Relaxed structures from a DFT study of Br on O's site in HfO2 (P21/c)

They can include metastable forms and reference structures, such as a clean host or a free molecule. Learned potentials proposed many of the starting structures, and made any amorphous part.

A periodic cell (BrHf48O95, charge +3), relaxed in HSE06:
144
Lattice="-4.2463 10.3485 -5.2284 4.2463 10.3485 5.2284 11.134 -5.1742 -5.2284" pbc="T T T"
Hf 7.775 7.596 -8.971
O 6.203 6.453 -7.925
O 6.567 3.901 -7.683
O 6.698 9.086 -7.738
Br 9.132 5.046 -7.408
O 3.379 6.914 -7.037
O 8.503 1.85 -6.931
O 8.561 6.842 -6.927
Hf 5.031 2.756 -6.75
Hf -0.003 7.974 -6.771
Hf 5.064 8.043 -6.777
Hf 2.243 10.577 -6.362
Hf 7.339 0.212 -6.291
Hf 2.207 5.394 -6.33
Hf 7.343 10.556 -6.309
Hf 6.901 5.412 -6.224
O 9.085 -0.833 -6.054
O 3.956 4.334 -6.028
O -1.21 9.435 -5.977
O 3.948 9.525 -6.05
O 9.06 9.453 -6.016
O 0.672 11.667 -5.374
O 5.77 11.689 -5.355
O 10.898 -3.853 -5.319
O 5.772 1.348 -5.338
O 10.954 1.259 -5.336
O 0.638 6.517 -5.34
O 10.858 6.497 -5.348
O 5.611 6.582 -5.281
O 10.886 11.677 -5.321
O 11.106 3.823 -5.184
O 1.162 9.032 -5.155
O 6.196 3.867 -5.076
O 6.252 9.022 -5.121
O 8.038 5.936 -4.55
O -2.085 11.364 -4.536
O 8.078 0.858 -4.408
O 2.914 6.023 -4.412
O 2.965 11.232 -4.448
O 8.078 11.206 -4.427
Hf -0.333 10.217 -4.26
Hf 9.795 -0.213 -4.143
Hf 4.584 4.945 -4.059
Hf 4.681 10.144 -4.141
Hf 9.781 10.116 -4.134
Hf 9.77 15.291 -4.136
Hf 9.83 5.044 -4.027
Hf 6.906 2.375 -3.698
Hf 12.029 2.354 -3.69
Hf 1.807 7.569 -3.726
Hf 6.891 7.552 -3.675
Hf 12.049 7.565 -3.686
Hf 1.835 12.748 -3.708
Hf 6.875 12.717 -3.72
Hf 11.947 12.684 -3.688
O 8.635 3.483 -3.502
O 8.615 -1.708 -3.433
O 3.447 3.455 -3.388
O 3.508 8.631 -3.427
O 8.623 8.592 -3.429
O 3.514 13.835 -3.393
O 8.591 13.779 -3.432
O -1.632 8.602 -3.347
O -1.646 13.827 -3.35
O 0.274 11.673 -2.759
O 5.337 1.256 -2.739
O 10.454 1.259 -2.74
O 0.219 6.408 -2.729
O 5.32 6.414 -2.701
O 10.461 6.437 -2.702
O 5.308 11.591 -2.727
O 10.464 11.581 -2.709
O 5.324 16.783 -2.731
O 5.809 -1.251 -2.521
O 0.683 3.908 -2.505
O 5.782 3.9 -2.486
O 10.941 3.938 -2.505
O 0.695 9.083 -2.54
O 5.816 9.06 -2.505
O 10.926 9.086 -2.495
O 0.711 14.311 -2.485
O 5.823 14.268 -2.506
O 2.538 1.649 -1.871
O 7.671 6.837 -1.863
O 7.656 1.742 -1.838
O 12.765 1.706 -1.827
O 2.51 6.871 -1.825
O 12.767 6.899 -1.804
O 7.605 12.037 -1.832
O 2.537 12.062 -1.8
O 2.528 17.236 -1.82
Hf -0.74 7.746 -1.566
Hf -0.892 2.795 -1.528
Hf 4.232 2.772 -1.536
Hf 9.373 2.807 -1.539
Hf 4.226 7.96 -1.516
Hf 9.354 7.985 -1.514
Hf -0.799 13.23 -1.502
Hf 4.253 13.155 -1.521
Hf 1.328 0.218 -1.087
Hf 1.404 5.327 -1.079
Hf 6.458 5.375 -1.077
Hf 11.603 5.392 -1.058
Hf 6.434 10.544 -1.083
Hf 1.346 10.581 -1.114
Hf 1.358 15.774 -1.07
O 3.063 4.247 -0.762
O 8.182 4.293 -0.813
O 13.315 4.3 -0.786
O 3.001 9.438 -0.789
O 8.159 9.456 -0.802
O 3.049 14.654 -0.783
O 4.881 6.495 -0.101
O 10.023 6.522 -0.109
O 4.864 11.664 -0.105
O 0.25 3.821 0.108
O 5.373 3.833 0.126
O 10.492 3.85 0.099
O 5.336 9.013 0.113
O 10.494 9.04 0.104
O 0.259 14.2 0.121
O 5.371 14.182 0.101
O 0.251 19.361 0.167
O 2.099 6.045 0.803
O 12.326 6.048 0.817
O 7.213 6.069 0.782
O 2.024 11.191 0.798
O 7.208 11.239 0.762
O 2.085 16.434 0.85
Hf 3.816 4.963 1.111
Hf 8.927 4.973 1.076
Hf 3.769 10.126 1.092
Hf 8.909 10.141 1.08
Hf 3.807 15.285 1.064
Hf 6.018 7.551 1.529
Hf 11.129 7.557 1.522
Hf 5.994 12.687 1.52
O 2.571 8.644 1.823
O 7.719 8.664 1.828
O 2.622 13.799 1.807
O 4.447 6.446 2.518
O 4.425 11.599 2.511
O 4.902 9.091 2.736
Hf 3.349 7.971 3.702

A periodic cell (BrHf48O95, charge +1), relaxed in HSE06:
144
Lattice="-4.2463 10.3485 -5.2284 4.2463 10.3485 5.2284 11.134 -5.1742 -5.2284" pbc="T T T"
Hf 7.757 7.621 -9.026
O 6.272 6.384 -7.966
O 6.68 9.135 -7.78
O 6.62 3.832 -7.705
O 8.508 1.729 -7.016
O 3.411 6.87 -7.045
Hf 0.012 8.001 -6.753
Hf 5.123 7.953 -6.767
Br 8.298 7.277 -6.416
Hf 7.332 0.196 -6.319
Hf 2.215 5.381 -6.321
Hf 2.217 10.537 -6.306
Hf 7.389 10.582 -6.336
Hf 7.14 5.086 -6.19
O 9.274 9.685 -6.123
O 9.067 -0.863 -6.037
O 3.932 4.284 -6.023
O 9.012 4.338 -6.03
O 3.936 9.446 -6.04
O -1.191 9.496 -6.001
O 5.787 11.665 -5.354
O 10.899 -3.81 -5.349
O 5.756 1.291 -5.344
O 10.889 1.342 -5.342
O 5.7 6.439 -5.32
O 0.654 6.521 -5.347
O 10.946 6.566 -5.335
O 0.652 11.674 -5.331
O 10.942 11.734 -5.315
O 6.159 3.736 -5.063
O 1.12 9.027 -5.109
O 6.247 8.996 -5.131
O 8.046 0.823 -4.403
O 2.921 6.026 -4.403
O 2.971 11.194 -4.426
O 8.075 11.189 -4.42
O -2.184 11.252 -4.35
O 7.908 5.789 -4.187
Hf 4.695 10.104 -4.154
Hf 9.81 10.147 -4.157
Hf 9.789 -0.195 -4.143
Hf 9.757 4.946 -4.102
Hf 4.617 4.955 -4.092
Hf -0.456 10.159 -4.126
Hf 9.779 15.299 -4.136
Hf 6.894 2.319 -3.651
Hf 12.023 2.396 -3.705
Hf 6.894 7.504 -3.692
Hf 12.043 7.544 -3.685
Hf 1.77 7.562 -3.699
Hf 1.833 12.716 -3.746
Hf 6.869 12.709 -3.723
Hf 12.029 12.726 -3.685
O 8.648 8.575 -3.492
O 3.542 13.778 -3.452
O 8.643 -1.746 -3.427
O 3.474 3.441 -3.388
O 8.659 3.353 -3.44
O 3.496 8.624 -3.418
O -1.65 8.665 -3.39
O -1.569 13.785 -3.383
O 8.596 13.78 -3.431
O 5.318 1.232 -2.71
O 10.469 1.264 -2.726
O 5.299 6.419 -2.702
O 10.444 6.423 -2.732
O 0.196 6.458 -2.722
O 5.307 11.584 -2.735
O 10.446 11.58 -2.725
O 0.215 11.666 -2.717
O 5.333 16.779 -2.73
O 0.84 14.373 -2.55
O 5.824 -1.265 -2.505
O 0.686 3.939 -2.506
O 5.797 3.902 -2.486
O 10.923 3.93 -2.507
O 0.67 9.127 -2.501
O 5.811 9.07 -2.513
O 10.936 9.083 -2.516
O 5.817 14.262 -2.507
O 2.501 1.716 -1.784
O 7.637 1.705 -1.779
O 12.744 1.784 -1.797
O 2.507 6.908 -1.803
O 7.604 6.944 -1.77
O 12.766 6.897 -1.813
O 7.592 12.035 -1.833
O 2.494 12.108 -1.8
O 2.539 17.295 -1.816
Hf -0.896 2.814 -1.551
Hf 4.229 2.795 -1.508
Hf 9.369 2.787 -1.526
Hf -0.9 7.99 -1.526
Hf 4.235 7.971 -1.527
Hf 9.355 7.971 -1.54
Hf 9.274 13.062 -1.533
Hf 4.244 13.154 -1.528
Hf -0.528 13.31 -1.526
Hf 1.328 0.215 -1.068
Hf 1.334 5.412 -1.093
Hf 6.464 5.383 -1.091
Hf 11.585 5.389 -1.091
Hf 6.433 10.535 -1.088
Hf 1.351 10.567 -1.07
Hf 1.407 15.834 -1.068
O 3.047 4.312 -0.793
O 8.194 4.319 -0.834
O 13.321 4.329 -0.81
O 3.062 9.488 -0.806
O 8.185 9.49 -0.83
O 3.098 14.696 -0.818
O 4.886 6.506 -0.105
O 10.014 6.504 -0.122
O 4.881 11.677 -0.116
O 5.366 3.838 0.103
O 10.494 3.837 0.1
O 0.249 3.864 0.087
O 0.208 9.036 0.104
O 5.368 9.014 0.112
O 10.49 9 0.101
O 0.364 14.248 0.118
O 5.38 14.182 0.113
O 0.242 19.401 0.144
O 2.064 6.048 0.815
O 7.195 6.031 0.815
O 12.322 6.037 0.8
O 2.087 11.213 0.817
O 7.199 11.22 0.793
O 2.124 16.44 0.813
Hf 3.796 4.988 1.074
Hf 8.929 4.97 1.076
Hf 3.8 10.139 1.094
Hf 8.917 10.129 1.071
Hf 3.823 15.317 1.086
Hf 11.15 7.544 1.522
Hf 6.028 7.555 1.52
Hf 6.014 12.709 1.532
O 2.619 8.637 1.805
O 7.746 8.642 1.809
O 2.629 13.814 1.799
O 4.452 6.466 2.512
O 4.446 11.611 2.504
O 4.934 9.112 2.739
Hf 3.361 7.992 3.703

A periodic cell (BrHf48O95, net moment 1 μB), relaxed in HSE06:
144
Lattice="-4.2463 10.3485 -5.2284 4.2463 10.3485 5.2284 11.134 -5.1742 -5.2284" pbc="T T T"
Hf 7.815 7.544 -8.958
O 6.241 6.441 -7.946
O 6.692 3.924 -7.727
O 6.619 9.147 -7.748
O 8.512 1.722 -7.037
O 3.388 6.891 -7.038
O 8.567 6.92 -7.037
Hf -0.009 7.957 -6.771
Hf 5.109 7.991 -6.769
Hf 5.109 2.823 -6.745
Br 9.238 9.866 -6.656
Hf 7.342 0.225 -6.291
Hf 2.211 5.393 -6.309
Hf 7.345 5.399 -6.314
Hf 2.215 10.563 -6.326
Hf 6.963 10.81 -6.281
O -1.195 9.464 -6.057
O 9.061 -0.868 -6.035
O 3.93 4.312 -6.026
O 9.072 4.311 -6.05
O 3.94 9.493 -6.037
O 10.957 6.425 -5.361
O 0.631 11.669 -5.361
O 10.904 -3.823 -5.33
O 5.76 1.35 -5.338
O 10.902 1.318 -5.345
O 0.631 6.485 -5.342
O 5.773 6.523 -5.344
O 10.901 11.724 -5.299
O 5.473 11.765 -5.185
O 6.25 3.865 -5.122
O 1.114 8.98 -5.132
O 6.219 9.048 -5.116
O 8.012 11.237 -4.456
O 8.066 0.873 -4.422
O 2.947 6.032 -4.414
O 8.097 6.077 -4.45
O -2.213 11.121 -4.397
O 2.889 11.14 -4.392
Hf -0.45 10.083 -4.189
Hf 9.794 -0.223 -4.15
Hf 4.674 4.961 -4.138
Hf 9.795 4.954 -4.145
Hf 4.648 10.12 -4.098
Hf 9.812 10.213 -4.056
Hf 9.801 15.329 -4.136
Hf 6.893 2.38 -3.692
Hf 12.032 2.382 -3.693
Hf 1.766 7.53 -3.69
Hf 12.041 7.538 -3.708
Hf 6.895 7.571 -3.723
Hf 1.821 12.717 -3.743
Hf 12.034 12.742 -3.702
Hf 6.873 12.754 -3.67
O -1.464 13.555 -3.649
O 8.623 8.676 -3.492
O 8.59 -1.713 -3.426
O 3.498 3.446 -3.427
O 8.582 3.502 -3.421
O -1.604 8.588 -3.436
O 3.476 8.601 -3.396
O 3.523 13.779 -3.43
O 8.618 13.821 -3.416
O 10.319 1.317 -2.786
O 10.447 6.468 -2.756
O 0.277 11.503 -2.77
O 5.312 1.256 -2.736
O 0.197 6.409 -2.723
O 5.331 6.435 -2.734
O 5.322 11.59 -2.657
O 10.439 11.626 -2.707
O 5.325 16.777 -2.73
O 5.801 -1.254 -2.507
O 0.678 3.914 -2.497
O 5.8 3.929 -2.51
O 10.917 3.975 -2.532
O 0.689 9.05 -2.5
O 5.807 9.083 -2.491
O 10.926 9.128 -2.501
O 0.742 14.205 -2.519
O 5.798 14.27 -2.483
O 2.5 1.729 -1.784
O 7.608 1.737 -1.802
O 12.621 1.947 -1.763
O 2.5 6.898 -1.779
O 7.645 6.915 -1.84
O 12.751 6.92 -1.81
O 2.502 12.06 -1.798
O 7.645 12.072 -1.806
O 2.517 17.215 -1.803
Hf -0.702 12.863 -1.642
Hf -0.893 2.802 -1.525
Hf 4.235 2.799 -1.526
Hf 9.359 2.842 -1.528
Hf 4.253 7.94 -1.524
Hf -0.886 7.956 -1.522
Hf 9.364 7.984 -1.545
Hf 4.227 13.136 -1.509
Hf 1.324 0.203 -1.08
Hf 1.338 5.376 -1.078
Hf 6.469 5.396 -1.097
Hf 11.583 5.402 -1.089
Hf 1.411 10.477 -1.08
Hf 6.457 10.562 -1.076
Hf 1.32 15.724 -1.081
O 3.092 4.352 -0.843
O 8.19 4.352 -0.802
O 13.345 4.389 -0.822
O 3.11 9.467 -0.798
O 8.191 9.491 -0.825
O 3.034 14.64 -0.801
O 4.888 6.486 -0.107
O 10.011 6.531 -0.127
O 4.883 11.676 -0.082
O 0.255 3.837 0.11
O 5.4 3.835 0.089
O 10.517 3.896 0.127
O 0.249 8.995 0.105
O 5.389 9.003 0.121
O 10.488 9.027 0.107
O 0.166 14.15 0.118
O 5.357 14.182 0.119
O 0.229 19.378 0.118
O 7.202 6.05 0.799
O 12.327 6.06 0.806
O 2.093 11.193 0.819
O 7.192 11.211 0.814
O 2.049 16.368 0.81
O 2.054 5.984 0.865
Hf 3.804 4.919 1.08
Hf 8.922 4.966 1.083
Hf 3.829 10.13 1.107
Hf 8.916 10.134 1.085
Hf 3.788 15.304 1.085
Hf 6.017 7.533 1.537
Hf 11.138 7.553 1.522
Hf 6.02 12.723 1.542
O 2.642 8.605 1.774
O 7.742 8.622 1.806
O 2.615 13.798 1.807
O 4.466 6.413 2.506
O 4.445 11.601 2.52
O 4.922 9.09 2.734
Hf 3.309 7.999 3.701

A periodic cell (BrHf48O95, charge +3), relaxed in DD-r2SCAN (22% exact exchange):
144
Lattice="-4.2408 10.328 -5.2028 4.2408 10.328 5.2028 11.0645 -5.164 -5.2028" pbc="T T T"
Hf 7.711 7.584 -8.929
O 6.146 6.441 -7.882
O 6.516 3.895 -7.65
O 6.653 9.07 -7.703
Br 9.068 5.044 -7.354
O 3.327 6.926 -6.982
O 8.431 1.867 -6.877
O 8.498 6.831 -6.881
Hf 4.99 2.748 -6.716
Hf -0.019 7.956 -6.738
Hf 5.023 8.026 -6.742
Hf 7.287 0.21 -6.261
Hf 2.18 5.382 -6.3
Hf 7.29 10.533 -6.278
Hf 2.214 10.555 -6.331
Hf 6.841 5.396 -6.191
O 9.041 -0.808 -6.043
O 3.943 4.357 -6.022
O -1.209 9.432 -5.963
O 9.012 9.45 -6
O 3.931 9.532 -6.041
O 10.823 -3.842 -5.288
O 5.724 1.346 -5.308
O 10.879 1.263 -5.304
O 0.615 6.508 -5.309
O 10.786 6.49 -5.317
O 0.652 11.649 -5.345
O 5.722 11.669 -5.324
O 10.813 11.658 -5.288
O 11.054 3.822 -5.163
O 5.564 6.572 -5.248
O 6.152 3.853 -5.053
O 1.147 9.014 -5.133
O 6.215 9.002 -5.1
O 7.976 5.914 -4.515
O -2.092 11.333 -4.508
O 8.013 0.835 -4.367
O 2.87 5.988 -4.369
O 2.926 11.189 -4.407
O 8.012 11.163 -4.385
Hf -0.344 10.197 -4.236
Hf 9.739 -0.208 -4.121
Hf 4.65 10.128 -4.12
Hf 9.725 10.101 -4.111
Hf 9.712 15.265 -4.115
Hf 4.551 4.939 -4.035
Hf 9.772 5.037 -4.008
Hf 6.862 2.374 -3.68
Hf 11.96 2.355 -3.674
Hf 6.848 7.541 -3.659
Hf 1.788 7.558 -3.709
Hf 11.979 7.554 -3.669
Hf 1.815 12.726 -3.692
Hf 6.831 12.696 -3.702
Hf 11.879 12.668 -3.666
O 8.597 3.46 -3.502
O 8.583 -1.727 -3.435
O 3.44 3.425 -3.395
O 3.498 8.593 -3.431
O 8.589 8.555 -3.43
O 8.556 13.729 -3.436
O 3.505 13.787 -3.396
O -1.627 8.584 -3.334
O -1.636 13.787 -3.345
O 5.3 1.252 -2.722
O 10.391 1.255 -2.721
O 0.206 6.395 -2.711
O 5.282 6.4 -2.682
O 10.399 6.423 -2.684
O 5.269 11.566 -2.708
O 10.401 11.56 -2.689
O 0.262 11.651 -2.743
O 5.287 16.749 -2.714
O 5.782 -1.244 -2.513
O 0.682 3.904 -2.498
O 5.755 3.896 -2.477
O 10.888 3.933 -2.499
O 5.788 9.046 -2.497
O 0.691 9.069 -2.531
O 10.874 9.073 -2.488
O 5.796 14.244 -2.499
O 0.711 14.285 -2.478
O 2.51 1.666 -1.849
O 12.686 1.723 -1.799
O 7.6 1.761 -1.811
O 7.617 6.844 -1.836
O 2.478 6.881 -1.797
O 12.687 6.909 -1.776
O 7.545 12.042 -1.801
O 2.506 12.061 -1.772
O 2.5 17.222 -1.795
Hf -0.742 7.735 -1.554
Hf -0.889 2.788 -1.52
Hf 4.211 2.764 -1.528
Hf 9.326 2.799 -1.53
Hf 4.205 7.943 -1.508
Hf 9.308 7.968 -1.506
Hf 4.231 13.127 -1.513
Hf -0.791 13.203 -1.496
Hf 1.318 0.216 -1.083
Hf 1.392 5.318 -1.076
Hf 6.423 5.362 -1.072
Hf 11.543 5.379 -1.054
Hf 6.399 10.521 -1.079
Hf 1.337 10.557 -1.107
Hf 1.349 15.742 -1.064
O 3.061 4.262 -0.779
O 8.157 4.306 -0.827
O 13.264 4.314 -0.801
O 3.003 9.443 -0.804
O 8.134 9.461 -0.819
O 3.048 14.646 -0.796
O 4.852 6.486 -0.096
O 9.969 6.512 -0.105
O 4.834 11.645 -0.1
O 0.258 3.813 0.102
O 5.354 3.825 0.122
O 10.449 3.841 0.094
O 5.319 8.995 0.108
O 10.452 9.02 0.098
O 0.268 14.173 0.116
O 5.355 14.154 0.095
O 0.26 19.324 0.162
O 2.079 6.016 0.815
O 7.168 6.037 0.797
O 12.253 6.014 0.833
O 2.003 11.149 0.814
O 7.161 11.195 0.776
O 2.069 16.389 0.863
Hf 3.803 4.958 1.106
Hf 8.891 4.968 1.071
Hf 3.758 10.111 1.088
Hf 8.872 10.125 1.074
Hf 3.796 15.26 1.06
Hf 5.994 7.541 1.522
Hf 11.081 7.547 1.514
Hf 5.969 12.666 1.511
O 2.582 8.607 1.796
O 7.704 8.627 1.8
O 2.631 13.753 1.78
O 4.428 6.431 2.512
O 4.406 11.575 2.504
O 4.895 9.075 2.718
Hf 3.347 7.953 3.685

A periodic cell (BrHf48O95, charge +1), relaxed in DD-r2SCAN (22% exact exchange):
144
Lattice="-4.2408 10.328 -5.2028 4.2408 10.328 5.2028 11.0645 -5.164 -5.2028" pbc="T T T"
Hf 7.692 7.607 -8.98
O 6.212 6.37 -7.917
O 6.57 3.829 -7.673
O 6.629 9.118 -7.744
O 8.429 1.747 -6.961
O 3.357 6.879 -6.99
Hf 5.076 7.936 -6.731
Hf -0.008 7.981 -6.718
Br 8.236 7.271 -6.366
Hf 7.275 0.193 -6.287
Hf 2.183 5.368 -6.289
Hf 2.184 10.515 -6.276
Hf 7.332 10.558 -6.303
Hf 7.086 5.08 -6.165
O 9.219 9.679 -6.106
O 9.018 -0.839 -6.024
O 3.909 4.298 -6.012
O 8.959 4.351 -6.014
O -1.192 9.496 -5.988
O 3.911 9.451 -6.03
O 10.821 -3.802 -5.314
O 5.705 1.292 -5.311
O 10.812 1.341 -5.309
O 5.651 6.431 -5.287
O 0.627 6.51 -5.314
O 10.87 6.552 -5.302
O 5.735 11.645 -5.322
O 0.626 11.654 -5.3
O 10.865 11.711 -5.283
O 1.104 9.008 -5.088
O 6.203 8.982 -5.107
O 6.116 3.728 -5.044
O 7.978 0.8 -4.359
O 2.877 5.994 -4.361
O 8.008 11.148 -4.38
O 2.926 11.152 -4.386
O -2.2 11.212 -4.313
Hf 9.729 -0.191 -4.12
Hf 4.583 4.948 -4.07
Hf 9.696 4.943 -4.081
O 7.843 5.763 -4.145
Hf -0.465 10.142 -4.105
Hf 4.659 10.09 -4.132
Hf 9.75 10.13 -4.135
Hf 9.72 15.272 -4.115
Hf 11.949 2.395 -3.686
Hf 6.847 7.495 -3.673
Hf 11.972 7.531 -3.665
Hf 1.747 7.551 -3.68
Hf 1.811 12.695 -3.729
Hf 6.822 12.689 -3.704
Hf 11.957 12.704 -3.666
Hf 6.848 2.32 -3.634
O 8.605 8.544 -3.485
O 3.528 13.731 -3.452
O 8.606 -1.764 -3.429
O 8.62 3.328 -3.442
O 3.46 3.413 -3.39
O -1.64 8.63 -3.389
O 3.482 8.586 -3.419
O -1.564 13.742 -3.378
O 8.557 13.734 -3.431
O 5.276 1.229 -2.692
O 10.403 1.259 -2.705
O 0.179 6.443 -2.701
O 5.258 6.405 -2.683
O 10.378 6.411 -2.711
O 0.201 11.638 -2.7
O 5.266 11.56 -2.715
O 10.379 11.556 -2.705
O 5.291 16.745 -2.71
O 5.792 -1.259 -2.497
O 0.681 3.933 -2.497
O 5.765 3.897 -2.479
O 10.866 3.926 -2.5
O 0.664 9.11 -2.491
O 5.78 9.055 -2.504
O 10.88 9.068 -2.508
O 5.786 14.238 -2.499
O 0.831 14.345 -2.543
O 2.467 1.734 -1.756
O 7.577 1.727 -1.751
O 12.661 1.8 -1.768
O 2.473 6.916 -1.774
O 12.683 6.905 -1.783
O 7.532 12.036 -1.803
O 2.458 12.107 -1.772
O 2.504 17.281 -1.788
O 7.547 6.951 -1.743
Hf -0.896 2.806 -1.54
Hf 4.203 2.787 -1.5
Hf 9.319 2.78 -1.518
Hf -0.902 7.972 -1.515
Hf 4.21 7.953 -1.517
Hf 9.304 7.954 -1.53
Hf 9.225 13.035 -1.523
Hf 4.218 13.125 -1.519
Hf -0.528 13.279 -1.519
Hf 1.315 0.211 -1.063
Hf 1.321 5.399 -1.087
Hf 6.428 5.37 -1.087
Hf 11.522 5.375 -1.085
Hf 1.339 10.543 -1.064
Hf 6.397 10.512 -1.082
Hf 1.393 15.799 -1.063
O 3.042 4.324 -0.805
O 8.166 4.332 -0.848
O 13.267 4.342 -0.823
O 3.058 9.492 -0.82
O 8.155 9.493 -0.842
O 3.093 14.687 -0.831
O 4.855 6.496 -0.099
O 9.958 6.494 -0.114
O 4.849 11.657 -0.109
O 5.345 3.829 0.098
O 10.448 3.829 0.096
O 0.252 3.853 0.082
O 0.211 9.016 0.099
O 5.346 8.994 0.108
O 10.444 8.981 0.096
O 0.366 14.216 0.114
O 5.358 14.152 0.108
O 0.246 19.359 0.139
O 2.04 6.016 0.831
O 7.147 6 0.829
O 12.248 6.004 0.816
O 2.063 11.17 0.833
O 7.149 11.177 0.81
O 2.1 16.387 0.827
Hf 3.78 4.982 1.07
Hf 8.888 4.965 1.072
Hf 3.785 10.121 1.091
Hf 8.876 10.113 1.069
Hf 3.808 15.29 1.082
Hf 6 7.543 1.512
Hf 11.097 7.533 1.515
Hf 5.985 12.688 1.526
O 2.624 8.598 1.779
O 7.726 8.604 1.783
O 2.634 13.766 1.774
O 4.43 6.45 2.505
O 4.424 11.585 2.499
O 4.922 9.094 2.721
Hf 3.354 7.972 3.687

A periodic cell (BrHf48O95, net moment 1 μB), relaxed in DD-r2SCAN (22% exact exchange):
144
Lattice="-4.2408 10.328 -5.2028 4.2408 10.328 5.2028 11.0645 -5.164 -5.2028" pbc="T T T"
Hf 7.751 7.539 -8.916
O 6.182 6.429 -7.904
O 6.643 3.921 -7.696
O 6.569 9.13 -7.72
O 8.437 1.743 -6.987
O 3.338 6.901 -6.987
O 8.496 6.928 -6.99
Hf 5.067 2.818 -6.713
Hf -0.025 7.942 -6.738
Hf 5.068 7.975 -6.737
Br 9.175 9.854 -6.64
Hf 7.287 0.225 -6.264
Hf 2.181 5.382 -6.28
Hf 7.291 5.389 -6.287
Hf 2.186 10.541 -6.297
Hf 6.907 10.793 -6.254
O 9.014 -0.843 -6.028
O 3.908 4.326 -6.015
O 9.026 4.325 -6.041
O -1.19 9.472 -6.047
O 3.918 9.499 -6.026
O 10.831 -3.81 -5.3
O 10.83 1.321 -5.319
O 5.71 1.351 -5.309
O 10.883 6.419 -5.331
O 0.608 6.478 -5.313
O 5.724 6.514 -5.315
O 0.609 11.651 -5.33
O 10.828 11.705 -5.273
O 5.424 11.747 -5.151
O 6.213 3.858 -5.103
O 1.101 8.964 -5.114
O 6.174 9.031 -5.093
O 8 0.854 -4.386
O 2.906 6.001 -4.375
O 8.033 6.052 -4.415
O -2.227 11.084 -4.358
O 2.847 11.1 -4.351
O 7.954 11.207 -4.424
Hf -0.458 10.072 -4.169
Hf 9.736 -0.218 -4.135
Hf 9.738 4.95 -4.126
Hf 4.642 4.957 -4.119
Hf 4.612 10.105 -4.074
Hf 9.744 15.305 -4.118
Hf 9.753 10.198 -4.039
Hf 6.848 2.382 -3.676
Hf 11.964 2.382 -3.681
Hf 1.746 7.521 -3.676
Hf 11.97 7.529 -3.692
Hf 6.85 7.563 -3.707
Hf 1.801 12.698 -3.727
Hf 6.828 12.735 -3.652
Hf 11.964 12.722 -3.686
O -1.454 13.517 -3.653
O 8.582 8.647 -3.49
O 8.552 -1.728 -3.431
O 3.487 3.422 -3.429
O 8.545 3.479 -3.423
O -1.591 8.552 -3.442
O 3.466 8.562 -3.401
O 3.511 13.734 -3.432
O 8.579 13.778 -3.417
O 10.257 1.314 -2.778
O 0.264 11.481 -2.752
O 5.273 1.254 -2.718
O 0.184 6.398 -2.708
O 5.294 6.422 -2.717
O 10.383 6.454 -2.739
O 10.376 11.602 -2.691
O 5.287 16.744 -2.713
O 5.283 11.566 -2.639
O 5.774 -1.246 -2.502
O 0.674 3.911 -2.493
O 5.772 3.926 -2.504
O 10.865 3.97 -2.526
O 0.685 9.038 -2.496
O 5.777 9.069 -2.483
O 10.873 9.113 -2.498
O 0.736 14.184 -2.514
O 5.769 14.246 -2.477
O 2.47 1.75 -1.758
O 7.555 1.755 -1.777
O 12.552 1.958 -1.75
O 2.469 6.91 -1.755
O 7.591 6.921 -1.816
O 12.67 6.929 -1.785
O 2.469 12.062 -1.771
O 7.59 12.069 -1.781
O 2.487 17.207 -1.776
Hf -0.703 12.843 -1.63
Hf -0.89 2.795 -1.52
Hf 4.211 2.794 -1.517
Hf 9.314 2.833 -1.521
Hf -0.884 7.94 -1.518
Hf 4.228 7.924 -1.516
Hf 9.317 7.967 -1.537
Hf 4.204 13.11 -1.502
Hf 1.315 0.204 -1.076
Hf 1.329 5.367 -1.077
Hf 6.436 5.383 -1.094
Hf 11.525 5.39 -1.087
Hf 1.399 10.457 -1.079
Hf 6.421 10.54 -1.07
Hf 1.312 15.693 -1.079
O 3.09 4.367 -0.859
O 8.165 4.364 -0.816
O 13.293 4.401 -0.839
O 3.111 9.477 -0.819
O 8.163 9.494 -0.839
O 3.033 14.636 -0.817
O 4.86 6.477 -0.103
O 9.957 6.52 -0.123
O 4.854 11.66 -0.078
O 0.26 3.831 0.1
O 5.381 3.829 0.082
O 10.474 3.885 0.12
O 0.255 8.98 0.097
O 5.369 8.985 0.115
O 10.444 9.009 0.099
O 0.172 14.125 0.108
O 5.338 14.155 0.112
O 0.235 19.339 0.109
O 7.157 6.02 0.812
O 12.257 6.03 0.817
O 2.072 11.153 0.831
O 7.146 11.171 0.828
O 2.026 16.316 0.824
O 2.037 5.96 0.869
Hf 3.79 4.917 1.073
Hf 8.884 4.962 1.077
Hf 3.815 10.118 1.1
Hf 8.879 10.121 1.079
Hf 3.775 15.28 1.079
Hf 5.992 7.525 1.527
Hf 11.088 7.543 1.512
Hf 5.995 12.705 1.532
O 2.651 8.571 1.743
O 7.725 8.588 1.779
O 2.623 13.751 1.776
O 4.449 6.405 2.495
O 4.426 11.579 2.511
O 4.914 9.078 2.715
Hf 3.309 7.983 3.68
